Relaxed structures from a DFT study of gaseous BH(OH)2; name: dihydroxyborane

They can include metastable forms and fragments. An ion may have rearranged or come apart. Learned potentials proposed many of the starting structures.

The neutral form of BH(OH)2 (1 B, 3 H and 2 O atoms, singlet), relaxed in ωB97X-D3(BJ):
6
pbc="F F F"
B -0.047 -0.313 0.166
H 0.104 -1.482 0.385
O 0.609 0.33 -0.851
H 1.188 -0.247 -1.353
O -0.9 0.392 0.956
H -0.953 1.319 0.698

The cation of BH(OH)2 (1 B, 3 H and 2 O atoms, charge +1, doublet), relaxed in ωB97X-D3(BJ):
6
pbc="F F F"
B 0.012 0.083 -0.025
H -0.178 -1.22 0.354
O 0.821 0.131 -1.045
H 1.465 -0.525 -1.349
O -0.676 0.867 0.756
H -1.444 0.664 1.31
